Relaxed point defects in AlSi3Ru4 (I4/mmm)

Each is one defect in a periodic cell, named by the atoms that it adds and removes. Nearby atoms may have rearranged, and its site needn't be the most stable one. Unless it was free, the lattice is the bulk crystal's, which may come from another functional.

One interstitial H atom (Al2HRu8Si6), relaxed in r2SCAN with the lattice free:
17
Lattice="4.1059 4.2088 0 4.1051 -4.208 0 -6.1577 6.312 -5.8981" pbc="T T T"
Si -4.113 4.261 -5.891
H 0.222 5.883 -5.891
Al -6.119 6.322 -5.891
Al -2.049 6.313 -5.891
Si -4.104 8.179 -5.891
Ru 0.008 2.046 -4.367
Ru -1.988 4.219 -4.387
Ru 1.994 4.223 -4.394
Ru 0 6.402 -4.32
Si -2.037 2.111 -2.983
Si 2.048 2.111 -2.977
Si 0.015 0.007 -2.902
Si -0.005 4.215 -2.908
Ru 2.053 4.298 -1.564
Ru 2.061 -0.058 -1.517
Ru 0.064 2.115 -1.497
Ru 4.047 2.119 -1.49
